Relaxed crystal structures

AuAlSi (F-43m), relaxed in r2SCAN+rVV10:
{"group": "F-43m", "cell": {"a": 5.95}, "sites": [["Al", "4a", 0, 0, 0], ["Si", "4b", 0.5, 0.5, 0.5], ["Au", "4c", 0.25, 0.25, 0.25]]}

Au4Sn5 (R3m), relaxed in r2SCAN+rVV10:
{"group": "R3m", "cell": {"a": 4.317, "c": 38.981}, "sites": [["Au", "3a", 0, 0, 0.3686], ["Au", "3a", 0, 0, 0.2964], ["Au", "3a", 0, 0, 0.4425], ["Au", "3a", 0, 0, 0.2232], ["Sn", "3a", 0, 0, -0.0006], ["Sn", "3a", 0, 0, 0.7373], ["Sn", "3a", 0, 0, 0.5932], ["Sn", "3a", 0, 0, 0.1414], ["Sn", "3a", 0, 0, 0.8588]]}

Au2HgSn3 (P63/mcm), relaxed in r2SCAN+rVV10:
{"group": "P6_3/mcm", "cell": {"a": 7.665, "c": 5.699}, "sites": [["Hg", "2b", 0, 0, 0], ["Au", "4d", "1/3", "2/3", 0], ["Sn", "6g", 0.3538, 0, 0.25]]}

Au4Sn5 (I4/m), relaxed in PBEsol:
{"group": "I4/m", "cell": {"a": 11.657, "c": 3.271}, "sites": [["Sn", "2a", 0, 0, 0], ["Sn", "8h", 0.2675, 0.109, 0], ["Au", "8h", 0.0837, 0.2084, 0.5]]}

Cu2Au2Sn5 (R3m), relaxed in r2SCAN+rVV10:
{"group": "R3m", "cell": {"a": 4.254, "c": 36.565}, "sites": [["Cu", "3a", 0, 0, 0.3657], ["Au", "3a", 0, 0, 0.2939], ["Au", "3a", 0, 0, 0.4383], ["Cu", "3a", 0, 0, 0.2208], ["Sn", "3a", 0, 0, 0.0005], ["Sn", "3a", 0, 0, 0.7308], ["Sn", "3a", 0, 0, 0.5875], ["Sn", "3a", 0, 0, 0.1418], ["Sn", "3a", 0, 0, 0.8605]]}

Au2Al6Si (P-62m), relaxed in PBEsol:
{"group": "P-62m", "cell": {"a": 6.901, "c": 3.634}, "sites": [["Al", "3f", 0.2669, 0, 0], ["Al", "3g", 0.6095, 0, 0.5], ["Au", "2c", "1/3", "2/3", 0], ["Si", "1b", 0, 0, 0.5]]}

Au4Sn5 (Imm2), relaxed in r2SCAN+rVV10:
{"group": "Imm2", "cell": {"a": 17.614, "b": 5.588, "c": 4.354}, "sites": [["Sn", "2a", 0, 0, 0.1], ["Au", "8e", 0.1435, 0.2487, -0.0004], ["Sn", "4c", 0.4189, 0, 0.0025], ["Sn", "4c", 0.2134, 0, 0.5014]]}

Au4Sn5 (R3m), relaxed in PBEsol:
{"group": "R3m", "cell": {"a": 4.34, "c": 38.408}, "sites": [["Au", "3a", 0, 0, 0.3686], ["Au", "3a", 0, 0, 0.2959], ["Au", "3a", 0, 0, 0.4429], ["Au", "3a", 0, 0, 0.2224], ["Sn", "3a", 0, 0, -0.0008], ["Sn", "3a", 0, 0, 0.7374], ["Sn", "3a", 0, 0, 0.5928], ["Sn", "3a", 0, 0, 0.141], ["Sn", "3a", 0, 0, 0.8583]]}

AuGaSn (P213), relaxed in r2SCAN+rVV10:
{"group": "P2_13", "cell": {"a": 6.443}, "sites": [["Au", "4a", 0.9879, 0.9879, 0.9879], ["Ga", "4a", 0.366, 0.366, 0.366], ["Sn", "4a", 0.6147, 0.6147, 0.6147]]}

Au4GaSn3Sb (R3m), relaxed in PBEsol:
{"group": "R3m", "cell": {"a": 4.302, "c": 37.268}, "sites": [["Au", "3a", 0, 0, 0.3723], ["Au", "3a", 0, 0, 0.2964], ["Au", "3a", 0, 0, 0.4507], ["Au", "3a", 0, 0, 0.2204], ["Sn", "3a", 0, 0, 0.0014], ["Sn", "3a", 0, 0, 0.7425], ["Sn", "3a", 0, 0, 0.5919], ["Ga", "3a", 0, 0, 0.1407], ["Sb", "3a", 0, 0, 0.8541]]}

Au5Ga4Sb3 (R-3m), relaxed in r2SCAN+rVV10:
{"group": "R-3m", "cell": {"a": 4.252, "c": 48.654}, "sites": [["Au", "3a", 0, 0, 0], ["Au", "6c", 0, 0, 0.061], ["Au", "6c", 0, 0, 0.7997], ["Ga", "6c", 0, 0, 0.7461], ["Ga", "6c", 0, 0, 0.1153], ["Sb", "6c", 0, 0, 0.3634], ["Sb", "3b", 0, 0, 0.5]]}

Au4GaSn3Sb (R3m), relaxed in r2SCAN+rVV10:
{"group": "R3m", "cell": {"a": 4.286, "c": 37.762}, "sites": [["Au", "3a", 0, 0, 0.3723], ["Au", "3a", 0, 0, 0.2969], ["Au", "3a", 0, 0, 0.4504], ["Au", "3a", 0, 0, 0.2212], ["Sn", "3a", 0, 0, 0.0017], ["Sn", "3a", 0, 0, 0.7425], ["Sn", "3a", 0, 0, 0.5924], ["Ga", "3a", 0, 0, 0.1411], ["Sb", "3a", 0, 0, 0.8548]]}

Au5Ga4Sb3 (R-3m), relaxed in PBEsol:
{"group": "R-3m", "cell": {"a": 4.267, "c": 48.206}, "sites": [["Au", "3a", 0, 0, 0], ["Au", "6c", 0, 0, 0.0608], ["Au", "6c", 0, 0, 0.8001], ["Ga", "6c", 0, 0, 0.7459], ["Ga", "6c", 0, 0, 0.1158], ["Sb", "6c", 0, 0, 0.3629], ["Sb", "3b", 0, 0, 0.5]]}
